Relaxed structures from a DFT study of Al on Si's site next to a vacancy of O in SiO2 (P3221)

They can include metastable forms and reference structures, such as a clean host or a free molecule. Learned potentials proposed many of the starting structures, and made any amorphous part.

A periodic cell (AlO95Si47, charge +1), relaxed in HSE06:
143
Lattice="-12.4556 4.3147 0 -2.4911 -12.9442 0 7.4733 4.3147 10.9336" pbc="T T T"
Si -11.089 -2.048 0.007
Si -8.619 2.214 0.013
Si -1.139 -2.082 0.072
O -2.225 -6.246 0.47
O -12.178 2.765 0.581
O -4.738 -10.441 0.674
O -12.159 -6.19 0.681
O -7.192 -6.134 0.651
O -4.539 -1.985 0.655
O -9.644 -1.819 0.683
O -7.258 2.496 0.815
O -2.233 -11.135 1.108
O -9.662 -6.919 1.084
O -4.705 -6.828 1.107
O -7.094 -2.453 1.133
O -9.765 1.771 1.078
O -4.741 1.8 1.105
O -12.183 -2.379 1.153
O -1.968 -2.68 1.521
Si -1.225 -6.516 1.699
Si -11.154 2.207 1.72
Si -3.651 -10.818 1.8
Si -11.077 -6.63 1.786
Si -6.14 -6.561 1.791
Si -8.558 -2.262 1.796
Si -3.642 -2.254 1.949
Si -6.132 2.05 1.881
O 0.496 -3.401 2.297
O -8.983 -3.675 2.442
O -11.561 -7.963 2.547
O -6.609 -7.896 2.557
O -1.636 -7.786 2.577
O -1.367 -5.177 2.631
O -6.55 0.677 2.626
O -1.626 0.799 2.594
O -4.061 -3.586 2.707
Si -1.021 -3.639 2.734
O -3.524 -9.598 2.842
O -10.932 -5.433 2.841
O -6.021 -5.346 2.848
O -8.47 -1.107 2.921
O -3.492 -0.983 2.893
O 1.453 -1.047 2.902
O -5.973 3.226 2.971
Si -10.027 -4.291 3.511
Si -2.601 -8.541 3.628
Si -10.048 4.341 3.65
Si -7.569 -8.575 3.664
Si -5.152 -4.304 3.694
Si -7.561 -0.016 3.684
Si -2.606 0.138 3.68
O -10.983 -3.134 4.064
O -1.377 -3.037 4.152
O -8.534 -7.456 4.307
O -6.093 -3.163 4.312
O -8.524 1.112 4.316
O 1.461 1.138 4.32
O -3.551 -7.474 4.362
O -3.58 1.214 4.357
O -1.699 -9.297 4.726
O -9.213 -4.945 4.757
O -1.725 -0.57 4.833
O -9.176 3.612 4.787
O -4.179 3.716 4.837
O -4.333 -5.024 4.862
O -6.742 -0.718 4.888
Si -8.714 -6.32 5.437
Si -1.277 -2.002 5.415
Si 1.27 2.287 5.436
Si -3.811 -6.396 5.528
Si -6.178 -2.09 5.521
Si -8.679 2.237 5.462
Si -3.709 2.337 5.522
Al 1.426 -6.815 5.611
O 0.219 -1.939 5.992
O -4.715 -1.811 6.139
O -7.32 -6.029 6.186
O -7.283 2.509 6.214
O -2.291 2.567 6.25
O 2.678 2.584 6.163
O -2.486 -6.041 6.343
O 0.011 -6.667 6.444
O -9.603 -2.061 6.35
O 2.688 -2.593 6.534
O 0.194 1.787 6.528
O -7.297 6.119 6.532
O -4.909 -6.973 6.554
O -2.253 -2.518 6.577
O -4.783 1.836 6.615
O -7.099 -2.688 6.702
Si 1.247 -2.319 7.19
Si 3.744 2.058 7.249
Si -6.278 -6.568 7.289
Si -1.306 -6.536 7.314
Si -3.68 -2.267 7.293
Si -6.214 2.037 7.325
Si -1.191 2.047 7.312
Si -8.519 -2.473 7.439
O 0.767 -3.671 7.916
O 3.259 0.683 7.925
O -1.673 -7.962 7.975
O -4.154 -3.632 7.995
O -6.68 0.649 7.994
O -1.687 0.676 7.995
O -4.372 5.064 8.011
O -8.97 -3.828 8.226
O 1.349 -1.105 8.256
O -6.029 -5.437 8.406
O -3.551 -1.112 8.41
O 3.891 3.207 8.378
O 4.059 -5.616 8.527
O -1.111 -5.452 8.491
O -0.971 3.138 8.48
O -6.099 3.161 8.487
Si 2.333 -0.071 9.01
Si -5.075 -4.346 9.108
Si -0.128 -4.332 9.088
Si -7.55 -0.089 9.134
Si -2.611 -0.015 9.125
Si -0.015 4.254 9.139
Si 2.323 -8.706 9.192
Si -5.141 4.26 9.159
O 1.426 -7.52 9.79
O 3.837 -3.385 9.779
O -6.017 -3.254 9.83
O -1.035 -3.189 9.755
O 1.462 1.016 9.82
O -3.547 1.073 9.86
O -0.945 5.32 9.909
O -6.064 5.293 10.03
O 3.283 -0.833 10.065
O -4.125 -5.077 10.194
O 0.832 -4.993 10.208
O -1.669 -0.7 10.24
O -4.076 3.614 10.176
O 1.03 3.578 10.183
O -6.551 -0.677 10.261
O 5.461 3.434 10.461
Si 3.764 -2.167 10.821
Si 1.302 -6.36 10.915
Si -6.122 -2.079 10.931
Si -1.155 -2.072 10.903
Si 1.437 2.2 10.907

A periodic cell (AlO95Si47, charge -1), relaxed in HSE06:
143
Lattice="-12.4556 4.3147 0 -2.4911 -12.9442 0 7.4733 4.3147 10.9336" pbc="T T T"
Si -6.157 -10.691 0.019
Si -8.623 -6.392 0.007
Si -11.156 -2.056 0.007
Si -6.166 -2.068 0.013
Si -1.193 -2.043 0.01
O -12.058 -6.193 0.601
O -7.161 -6.11 0.635
O -4.741 -10.45 0.723
O -2.227 -6.12 0.668
O -9.732 -1.783 0.711
O -4.75 -1.789 0.725
O -12.216 2.514 0.695
O -7.242 2.528 0.715
O -2.262 -11.33 1.062
O -4.699 -6.842 1.136
O -12.21 -2.519 1.137
O -7.244 -2.515 1.126
O -2.255 -2.477 1.144
O -9.725 1.79 1.123
O -4.751 1.808 1.128
O -9.588 -6.875 1.198
Si -3.614 -10.961 1.783
Si -11.091 -6.611 1.768
Si -6.142 -6.571 1.796
Si -1.19 -6.564 1.817
Si -8.668 -2.246 1.83
Si -3.684 -2.247 1.845
Si -11.147 2.073 1.818
Si -6.172 2.079 1.831
O -11.574 -7.965 2.524
O -6.652 -7.924 2.503
O -9.147 -3.605 2.544
O -4.16 -3.626 2.526
O 0.819 -3.596 2.543
O -6.651 0.714 2.542
O -1.705 0.671 2.546
O -1.698 -7.889 2.565
O -3.482 -9.783 2.905
O -10.986 -5.462 2.914
O -6.042 -5.409 2.913
O -1.078 -5.372 2.898
O -8.532 -1.078 2.932
O 1.433 -1.078 2.922
O -3.579 -1.112 2.981
O -6.031 3.234 2.951
Si -2.622 -8.651 3.645
Si -7.57 -8.609 3.639
Si -10.101 -4.337 3.623
Si -5.095 -4.328 3.638
Si -0.134 -4.3 3.633
Si -7.586 0.01 3.649
Si -10.069 4.337 3.612
Si -2.627 -0.003 3.666
O -11.101 -3.256 4.286
O 1.452 1.127 4.32
O -3.598 -7.597 4.396
O -8.478 -7.498 4.368
O -6.026 -3.232 4.361
O -1.071 -3.21 4.356
O -8.516 1.108 4.369
O -3.57 1.097 4.37
O -4.156 -5.05 4.728
O 0.784 -5.035 4.736
O -6.652 -0.709 4.746
O -4.125 3.636 4.738
O -1.669 -9.31 4.773
O -9.169 -4.99 4.774
O -1.706 -0.701 4.797
O -9.176 3.631 4.756
Si 1.263 -6.418 5.407
Si -3.708 -6.402 5.481
Si -8.655 -6.344 5.481
Si -6.167 -2.065 5.469
Si -1.22 -2.071 5.489
Si -8.666 2.285 5.462
Si -3.681 2.27 5.466
Si 1.306 2.261 5.454
O -9.737 -1.89 6.049
O -7.245 2.606 6.146
O -2.27 -6.144 6.164
O -7.257 -6.049 6.217
O -4.748 -1.789 6.169
O 0.21 -1.813 6.186
O -2.259 2.499 6.187
O 2.721 2.517 6.178
O 0.224 -6.859 6.559
O -4.778 -6.77 6.628
O -2.283 -2.558 6.597
O -7.248 -2.515 6.579
O 2.723 -2.501 6.577
O -4.767 1.845 6.574
O 0.236 1.783 6.566
O -7.243 6.106 6.577
Si -8.698 -2.239 7.229
Si -1.19 -6.581 7.279
Si -3.706 -2.264 7.313
Si 1.301 -2.256 7.287
Si -1.177 2.048 7.294
Si -6.196 2.107 7.268
Si 3.796 2.062 7.289
Si -6.19 -6.472 7.361
O -6.725 0.75 7.919
O -1.66 -7.934 8.011
O 3.301 -7.891 8.008
O -4.234 -3.579 8.049
O 0.843 -3.622 8.003
O -1.632 0.696 8.037
O 3.314 0.706 8.012
O -4.174 5.084 8.046
O 3.794 -5.304 8.231
O -1.031 -5.415 8.378
O -3.53 -1.064 8.374
O 1.429 -1.087 8.39
O -1.04 3.221 8.392
O 3.937 3.23 8.392
O -6.04 3.253 8.392
O -6.099 -5.318 8.471
Si -7.605 -0.047 9.027
Si 2.375 -8.612 9.111
Si -0.099 -4.324 9.108
Si -2.596 -0.005 9.13
Si 2.385 -0.016 9.116
Si -5.107 4.339 9.126
Si -0.108 4.312 9.12
Si -5.211 -4.159 9.262
O 1.419 -7.541 9.835
O 3.948 -3.278 9.832
O -1.041 -3.223 9.808
O -3.527 1.109 9.825
O -1.042 5.394 9.847
O -6.661 -0.901 9.942
O 1.455 1.073 9.853
O -6.073 5.404 9.854
O -4.165 -5.021 10.213
O 0.827 -5.02 10.229
O -1.68 -0.72 10.249
O 3.324 -0.745 10.2
O -4.178 3.618 10.232
O 0.832 3.597 10.218
O 5.805 3.624 10.214
Al -6.08 -2.309 10.758
Si 3.821 -2.104 10.914
Si -1.193 6.586 10.931

A periodic cell (AlO95Si47, charge +1), relaxed in DD-r2SCAN (41.7% exact exchange):
143
Lattice="-12.2604 4.2471 0 -2.4521 -12.7414 0 7.3562 4.2471 10.7833" pbc="T T T"
Si -13.378 -6.243 0.004
Si -10.921 -1.991 0.007
Si -8.491 2.221 0.024
Si -1.123 -2.009 0.059
O -2.167 -6.141 0.425
O -4.621 -10.262 0.63
O -11.928 -6.06 0.635
O -7.044 -6.023 0.615
O -4.462 -1.926 0.606
O -11.965 2.714 0.575
O -9.473 -1.785 0.654
O -7.098 2.464 0.754
O -2.153 -10.943 1.14
O -9.476 -6.795 1.114
O -4.6 -6.723 1.13
O -6.966 -2.437 1.146
O -9.571 1.769 1.132
O -4.62 1.79 1.145
O -11.976 -2.356 1.161
O -1.944 -2.631 1.487
Si -1.214 -6.436 1.671
Si -10.979 2.156 1.728
Si -3.589 -10.669 1.781
Si -10.907 -6.539 1.766
Si -6.043 -6.479 1.775
Si -8.429 -2.253 1.779
Si -3.602 -2.227 1.901
Si -6.034 2.007 1.86
O 0.478 -3.387 2.256
O -8.889 -3.658 2.388
O -11.435 -7.877 2.46
O -6.55 -7.816 2.483
O -1.659 -7.706 2.508
O -1.629 0.732 2.508
O -1.387 -5.119 2.606
O -4.037 -3.565 2.613
O -6.482 0.634 2.554
Si -1.03 -3.596 2.691
O -3.512 -9.502 2.867
O -10.804 -5.395 2.867
O -5.958 -5.312 2.87
O -8.364 -1.132 2.921
O 1.37 -1.056 2.924
O -3.482 -1.001 2.885
O -5.933 3.147 2.977
Si -9.915 -4.226 3.48
Si -7.494 -8.436 3.619
Si -2.609 -8.404 3.592
Si -5.095 -4.232 3.646
Si -7.474 -0.015 3.638
Si -2.597 0.132 3.623
Si -9.934 4.286 3.605
O -10.856 -3.058 4.001
O -1.379 -2.968 4.085
O -8.436 -7.295 4.226
O -6.02 -3.077 4.23
O -8.422 1.129 4.231
O 1.408 1.178 4.236
O -3.558 -7.317 4.268
O -3.543 1.239 4.258
O -1.707 -9.091 4.718
O -9.098 -4.82 4.741
O -4.257 -4.884 4.828
O -1.726 -0.536 4.789
O -9.056 3.603 4.75
O -4.144 3.701 4.803
O -6.648 -0.664 4.851
Si -1.25 -1.955 5.346
Si -8.565 -6.19 5.377
Si -6.068 -2.029 5.448
Si -8.54 2.232 5.388
Si -3.642 2.326 5.442
Si 1.26 2.292 5.376
Al 1.445 -6.668 5.536
Si -3.715 -6.252 5.45
O 0.247 -1.895 5.883
O -4.597 -1.774 6.021
O 2.687 2.557 6.048
O -2.322 -5.955 6.148
O -7.143 -5.932 6.058
O -7.128 2.48 6.089
O -2.212 2.535 6.122
O -9.364 -1.941 6.173
O -4.742 -6.8 6.544
O 0.13 -6.624 6.512
O -2.178 -2.481 6.525
O 2.679 -2.536 6.485
O 0.24 1.775 6.496
O -7.128 6.042 6.507
O -6.938 -2.633 6.649
O -4.666 1.803 6.553
Si 1.227 -2.295 7.098
Si -6.156 -6.465 7.199
Si -1.26 -6.463 7.227
Si -3.615 -2.253 7.195
Si -6.106 1.992 7.218
Si -1.17 1.999 7.216
Si 3.695 2.01 7.162
Si -8.379 -2.416 7.315
O -1.721 -7.866 7.839
O -4.121 -3.617 7.85
O 0.716 -3.647 7.776
O -1.691 0.626 7.844
O 3.181 0.629 7.774
O -6.6 0.613 7.854
O -4.297 4.951 7.86
O -8.916 -3.768 8.022
O 1.288 -1.12 8.189
O -5.995 -5.365 8.348
O -3.527 -1.135 8.336
O 3.784 3.107 8.33
O -1.147 -5.388 8.41
O -6.022 3.093 8.387
O -1.018 3.055 8.412
O 3.966 -5.551 8.45
Si 2.257 -0.055 8.887
Si -5.04 -4.257 8.992
Si -0.17 -4.257 8.966
Si -7.471 -0.068 9.011
Si -2.602 -0.011 8.999
Si -5.084 4.21 9.024
Si -0.089 4.2 9.026
Si 2.245 -8.552 9.058
O 1.364 -7.362 9.637
O 3.729 -3.272 9.597
O -1.055 -3.093 9.595
O 1.397 1.07 9.629
O -5.956 -3.131 9.66
O -3.523 1.105 9.681
O -1.009 5.291 9.739
O -6.001 5.274 9.835
O 3.187 -0.755 9.985
O -4.105 -4.934 10.108
O 0.783 -4.871 10.101
O -1.67 -0.639 10.137
O -4.051 3.609 10.083
O 0.942 3.583 10.098
O -6.494 -0.599 10.166
O 5.397 3.463 10.329
Si 3.696 -2.1 10.674
Si 1.287 -6.228 10.773
Si -1.133 -2.007 10.76
Si 1.395 2.201 10.753

A periodic cell (AlO95Si47, charge -1), relaxed in DD-r2SCAN (41.7% exact exchange):
143
Lattice="-12.2604 4.2471 0 -2.4521 -12.7414 0 7.3562 4.2471 10.7833" pbc="T T T"
Si -6.039 -10.502 0.018
Si -8.472 -6.27 0.01
Si -10.964 -2.004 0.005
Si -6.054 -2.012 0.012
Si -1.159 -1.991 0.011
O -11.814 -6.071 0.566
O -7.004 -6.016 0.602
O -2.144 -6.029 0.62
O -11.975 2.475 0.647
O -4.607 -10.29 0.669
O -9.527 -1.755 0.661
O -4.623 -1.765 0.675
O -7.073 2.482 0.658
O -2.165 -11.16 1.099
O -7.078 -2.483 1.148
O -9.521 1.759 1.137
O -9.395 -6.767 1.213
O -4.578 -6.735 1.159
O -11.968 -2.478 1.157
O -2.169 -2.444 1.169
O -4.62 1.777 1.151
Si -10.901 -6.527 1.747
Si -3.538 -10.814 1.762
Si -6.03 -6.493 1.778
Si -1.155 -6.488 1.79
Si -8.515 -2.237 1.802
Si -3.611 -2.238 1.82
Si -10.954 2.013 1.789
Si -6.057 2.022 1.801
O -11.416 -7.884 2.442
O -6.561 -7.845 2.44
O -1.689 -7.813 2.488
O -9.025 -3.593 2.469
O -4.116 -3.612 2.457
O 0.788 -3.589 2.461
O -1.703 0.616 2.47
O -6.563 0.66 2.467
O -3.455 -9.671 2.907
O -10.833 -5.424 2.923
O -5.97 -5.367 2.916
O -1.088 -5.332 2.897
O -8.419 -1.103 2.927
O 1.393 -1.111 2.921
O -5.961 3.146 2.94
O -3.547 -1.136 2.976
Si -7.477 -8.476 3.591
Si -2.603 -8.518 3.596
Si -9.964 -4.271 3.577
Si -5.04 -4.26 3.593
Si -0.155 -4.235 3.578
Si -7.491 0.01 3.596
Si -2.612 -0.005 3.614
Si -9.934 4.266 3.558
O -10.945 -3.168 4.198
O 1.407 1.145 4.22
O -3.56 -7.438 4.301
O -8.37 -7.343 4.274
O -5.957 -3.14 4.268
O -1.072 -3.118 4.255
O -8.408 1.134 4.264
O -3.539 1.116 4.273
O -1.661 -9.128 4.743
O -9.039 -4.869 4.745
O -4.11 -4.926 4.709
O 0.755 -4.916 4.705
O -6.569 -0.653 4.72
O -9.046 3.622 4.725
O -4.088 3.615 4.716
O -1.697 -0.648 4.765
Si 1.262 -6.293 5.335
Si -3.632 -6.28 5.411
Si -8.5 -6.221 5.407
Si -6.057 -2.006 5.397
Si -1.182 -2.015 5.411
Si 1.303 2.242 5.376
Si -8.513 2.274 5.383
Si -3.609 2.251 5.395
O -9.535 -1.849 5.931
O -2.183 -6.046 6.047
O -7.079 2.561 6.022
O -7.086 -5.948 6.093
O -4.625 -1.757 6.05
O 0.257 -1.779 6.066
O -2.173 2.459 6.063
O 2.731 2.474 6.053
O 0.275 -6.751 6.508
O -7.087 -2.471 6.531
O -2.198 -2.521 6.537
O 2.731 -2.461 6.521
O 0.283 1.745 6.51
O -4.641 1.804 6.529
O -7.074 6.015 6.53
O -4.65 -6.672 6.58
Si -8.55 -2.232 7.131
Si -1.153 -6.504 7.182
Si -3.631 -2.256 7.21
Si 1.297 -2.245 7.188
Si -6.086 2.043 7.169
Si -1.142 1.985 7.192
Si 3.752 2.003 7.189
Si -6.076 -6.395 7.262
O 3.223 -7.824 7.848
O -6.65 0.688 7.765
O -1.65 -7.86 7.86
O -4.191 -3.573 7.89
O 0.808 -3.611 7.852
O -1.631 0.633 7.882
O 3.245 0.644 7.859
O -4.135 4.961 7.893
O 3.708 -5.28 8.176
O -1.036 -5.377 8.31
O -3.498 -1.101 8.307
O 1.388 -1.117 8.32
O -1.041 3.118 8.318
O 3.843 3.131 8.32
O -5.973 3.153 8.317
O -6.024 -5.279 8.396
Si -7.521 -0.038 8.911
Si 2.31 -8.483 8.984
Si -0.118 -4.258 8.986
Si -2.577 -0.012 9.008
Si 2.323 -0.013 8.992
Si -0.13 4.241 8.993
Si -5.055 4.266 8.999
Si -5.149 -4.091 9.128
O 3.844 -3.163 9.643
O -1.043 -3.135 9.641
O 1.376 -7.38 9.659
O -3.492 1.126 9.654
O 1.405 1.107 9.666
O -1.053 5.35 9.661
O -6.004 5.355 9.682
O -6.586 -0.815 9.884
O -4.11 -4.898 10.108
O 0.802 -4.897 10.128
O -1.661 -0.666 10.146
O 3.248 -0.674 10.115
O -4.13 3.6 10.125
O 0.797 3.59 10.125
O 5.692 3.607 10.111
Al -5.967 -2.235 10.618
Si 3.771 -2.04 10.766
Si -1.156 6.503 10.773

A periodic cell (AlO95Si47, charge +1), relaxed in r2SCAN:
143
Lattice="-12.2978 4.2601 0 -2.4596 -12.7802 0 7.3787 4.2601 10.8319" pbc="T T T"
Si -13.416 -6.245 0.003
Si -10.953 -1.988 0.003
Si -1.116 -2 0.046
Si -8.515 2.242 0.025
O -2.152 -6.143 0.41
O -4.607 -10.278 0.613
O -11.94 -6.059 0.611
O -7.042 -6.03 0.6
O -4.466 -1.913 0.583
O -9.484 -1.779 0.637
O -11.975 2.715 0.568
O -7.086 2.482 0.719
O -9.483 -6.823 1.14
O -2.132 -10.982 1.172
O -4.59 -6.749 1.164
O -6.972 -2.464 1.172
O -11.993 -2.382 1.182
O -9.566 1.768 1.175
O -4.603 1.786 1.18
O -1.946 -2.645 1.485
Si -1.213 -6.472 1.678
Si -11.002 2.147 1.748
Si -3.595 -10.716 1.792
Si -10.941 -6.568 1.772
Si -6.061 -6.512 1.788
Si -8.458 -2.273 1.789
Si -3.624 -2.246 1.9
Si -6.049 2.003 1.864
O 0.498 -3.437 2.266
O -11.484 -7.932 2.44
O -8.934 -3.698 2.38
O -6.579 -7.878 2.467
O -1.67 -7.77 2.493
O -6.515 0.607 2.534
O -1.64 0.693 2.487
O -1.4 -5.162 2.649
O -4.069 -3.612 2.586
Si -1.026 -3.625 2.708
O -3.548 -9.563 2.918
O -10.869 -5.436 2.91
O -6.008 -5.359 2.922
O -3.525 -1.029 2.921
O -8.415 -1.159 2.959
O 1.344 -1.078 2.967
O -5.985 3.138 3.012
Si -9.968 -4.244 3.5
Si -7.532 -8.468 3.634
Si -2.63 -8.436 3.612
Si -2.615 0.121 3.634
Si -9.979 4.301 3.62
Si -5.123 -4.25 3.665
Si -7.511 -0.017 3.652
O -10.921 -3.059 4.01
O -1.385 -2.987 4.111
O -8.482 -7.303 4.225
O -6.059 -3.075 4.236
O -8.472 1.146 4.23
O 1.392 1.203 4.234
O -3.592 -7.322 4.262
O -3.57 1.25 4.254
O -1.713 -9.087 4.77
O -9.133 -4.812 4.785
O -1.728 -0.524 4.822
O -9.084 3.644 4.789
O -4.163 3.73 4.84
O -4.255 -4.865 4.866
O -6.662 -0.636 4.885
Si -8.579 -6.201 5.403
Si -1.241 -1.958 5.376
Si -8.558 2.25 5.41
Si 1.275 2.311 5.405
Si -3.7 -6.256 5.47
Si -6.078 -2.022 5.47
Si -3.643 2.336 5.461
Al 1.469 -6.693 5.565
O 0.278 -1.89 5.895
O -4.582 -1.77 6.025
O -2.268 -5.97 6.129
O -7.128 -5.942 6.059
O -7.116 2.498 6.085
O -2.188 2.552 6.12
O 2.729 2.574 6.056
O -9.358 -1.896 6.157
O 2.718 -2.546 6.542
O -4.708 -6.811 6.602
O 0.184 -6.687 6.606
O -2.155 -2.499 6.581
O -4.648 1.789 6.602
O 0.274 1.772 6.554
O -7.114 6.051 6.566
O -6.935 -2.633 6.699
Si 1.241 -2.311 7.137
Si -6.156 -6.491 7.228
Si -3.62 -2.27 7.228
Si -6.114 1.988 7.244
Si -1.168 1.995 7.247
Si 3.719 2.006 7.198
Si -1.248 -6.502 7.262
Si -8.405 -2.406 7.335
O 0.718 -3.687 7.793
O 3.191 0.604 7.79
O -1.75 -7.917 7.854
O -4.137 -3.657 7.865
O -6.627 0.593 7.867
O -1.7 0.597 7.851
O -4.294 4.934 7.862
O -8.967 -3.784 8.011
O 1.273 -1.14 8.256
O -6.039 -5.397 8.41
O -3.561 -1.156 8.396
O -6.055 3.091 8.433
O 3.777 3.097 8.396
O 3.944 -5.569 8.509
O -1.174 -5.42 8.464
O -1.057 3.044 8.473
Si 2.252 -0.048 8.932
Si -5.07 -4.266 9.034
Si -0.183 -4.271 9.007
Si -2.621 -0.011 9.036
Si 2.244 -8.568 9.09
Si -7.513 -0.058 9.052
Si -5.103 4.227 9.054
Si -0.121 4.215 9.068
O 3.716 -3.25 9.62
O -1.081 -3.085 9.617
O 1.371 1.102 9.642
O 1.347 -7.369 9.666
O -6.001 -3.117 9.681
O -3.554 1.129 9.696
O -6.041 5.318 9.833
O -1.059 5.328 9.758
O 3.188 -0.713 10.069
O -4.128 -4.914 10.183
O 0.777 -4.86 10.171
O -6.528 -0.57 10.231
O -1.678 -0.613 10.202
O 0.919 3.628 10.173
O -4.072 3.652 10.151
O 5.437 3.519 10.382
Si 3.709 -2.085 10.73
Si 1.298 -6.236 10.826
Si -1.133 -2.003 10.809
Si 1.389 2.221 10.799

A periodic cell (AlO95Si47, charge -1), relaxed in r2SCAN:
143
Lattice="-12.2978 4.2601 0 -2.4596 -12.7802 0 7.3787 4.2601 10.8319" pbc="T T T"
Si -6.05 -10.523 0.016
Si -8.493 -6.279 0.012
Si -10.99 -1.999 0.004
Si -6.066 -2.006 0.009
Si -1.158 -1.99 0.012
O -4.592 -10.309 0.645
O -11.826 -6.072 0.553
O -7.001 -6.026 0.587
O -2.124 -6.037 0.6
O -9.527 -1.75 0.64
O -11.986 2.49 0.629
O -7.066 2.494 0.636
O -4.608 -1.759 0.651
O -2.144 -11.206 1.125
O -9.4 -6.796 1.241
O -4.566 -6.761 1.189
O -11.977 -2.495 1.183
O -7.07 -2.501 1.175
O -2.149 -2.466 1.198
O -9.523 1.752 1.164
O -4.605 1.771 1.18
Si -3.542 -10.858 1.769
Si -10.929 -6.555 1.757
Si -6.043 -6.524 1.79
Si -1.153 -6.52 1.797
Si -8.534 -2.255 1.809
Si -3.617 -2.256 1.827
Si -10.982 2.006 1.797
Si -6.067 2.016 1.809
O -11.455 -7.938 2.431
O -6.581 -7.901 2.432
O -4.139 -3.651 2.444
O -11.512 0.628 2.448
O -1.697 -7.872 2.47
O -9.057 -3.634 2.455
O -6.585 0.631 2.456
O -1.718 0.588 2.452
O -3.491 -9.721 2.944
O -1.114 -5.372 2.935
O -10.887 -5.461 2.965
O -6.014 -5.403 2.956
O -3.582 -1.159 3.01
O -8.468 -1.125 2.963
O 1.376 -1.135 2.958
O -6.002 3.138 2.974
Si -7.512 -8.503 3.609
Si -2.622 -8.546 3.61
Si -10.004 -4.284 3.595
Si -5.07 -4.271 3.611
Si -0.167 -4.25 3.595
Si -7.526 0.011 3.612
Si -2.633 -0.005 3.627
Si -9.975 4.278 3.573
O -10.996 -3.158 4.198
O -1.098 -3.109 4.25
O 1.388 1.166 4.215
O -3.591 -7.441 4.297
O -8.419 -7.347 4.27
O -6.002 -3.13 4.267
O -3.573 1.137 4.268
O -8.457 1.158 4.256
O -1.67 -9.128 4.785
O -9.068 -4.854 4.789
O -4.126 -4.908 4.754
O 0.754 -4.901 4.753
O -6.596 -0.624 4.768
O -1.706 -0.621 4.804
O -9.078 3.663 4.772
O -4.109 3.653 4.764
Si -3.636 -6.287 5.435
Si 1.274 -6.3 5.362
Si -8.518 -6.229 5.432
Si -6.071 -2 5.424
Si -1.179 -2.009 5.433
Si -8.533 2.292 5.407
Si -3.615 2.265 5.42
Si 1.314 2.259 5.399
O -9.536 -1.841 5.939
O -2.16 -6.052 6.05
O -7.071 2.578 6.025
O -7.076 -5.955 6.095
O 0.286 -1.773 6.067
O -4.613 -1.75 6.056
O -2.153 2.475 6.066
O 2.769 2.492 6.054
O 0.305 -6.78 6.563
O -4.634 -6.702 6.633
O -7.082 -2.485 6.589
O -2.177 -2.537 6.587
O 2.767 -2.48 6.572
O 0.314 1.741 6.562
O -4.628 1.793 6.584
O -7.066 6.026 6.585
Si -1.15 -6.534 7.215
Si -3.636 -2.272 7.241
Si 1.308 -2.262 7.219
Si -8.572 -2.25 7.168
Si -6.099 2.035 7.2
Si -1.138 1.979 7.223
Si 3.77 1.998 7.221
Si -6.087 -6.423 7.295
O -6.682 0.66 7.773
O -1.662 -7.914 7.87
O 3.228 -7.882 7.86
O 0.802 -3.65 7.862
O -4.209 -3.613 7.901
O -1.639 0.603 7.892
O 3.251 0.616 7.869
O -4.153 4.949 7.902
O 3.695 -5.32 8.246
O -1.064 -5.412 8.373
O -3.532 -1.123 8.37
O 1.371 -1.14 8.38
O -6.013 3.141 8.377
O -1.068 3.106 8.379
O 3.829 3.12 8.382
O -6.064 -5.312 8.457
Si 2.303 -8.511 9.025
Si -0.132 -4.27 9.027
Si -7.558 -0.036 8.956
Si -2.595 -0.012 9.048
Si 2.319 -0.012 9.031
Si -5.082 4.279 9.038
Si -0.144 4.253 9.032
Si -5.177 -4.098 9.168
O 1.356 -7.384 9.678
O -1.07 -3.125 9.663
O 3.828 -3.149 9.662
O -3.523 1.149 9.672
O 1.386 1.131 9.682
O -6.046 5.388 9.702
O -1.082 5.384 9.679
O -6.607 -0.78 9.961
O -4.123 -4.883 10.177
O 0.799 -4.883 10.196
O -1.666 -0.638 10.215
O 3.253 -0.642 10.186
O -4.145 3.64 10.192
O 0.794 3.633 10.194
O 5.702 3.645 10.182
Al -5.977 -2.228 10.667
Si 3.787 -2.031 10.815
Si -1.153 6.532 10.821
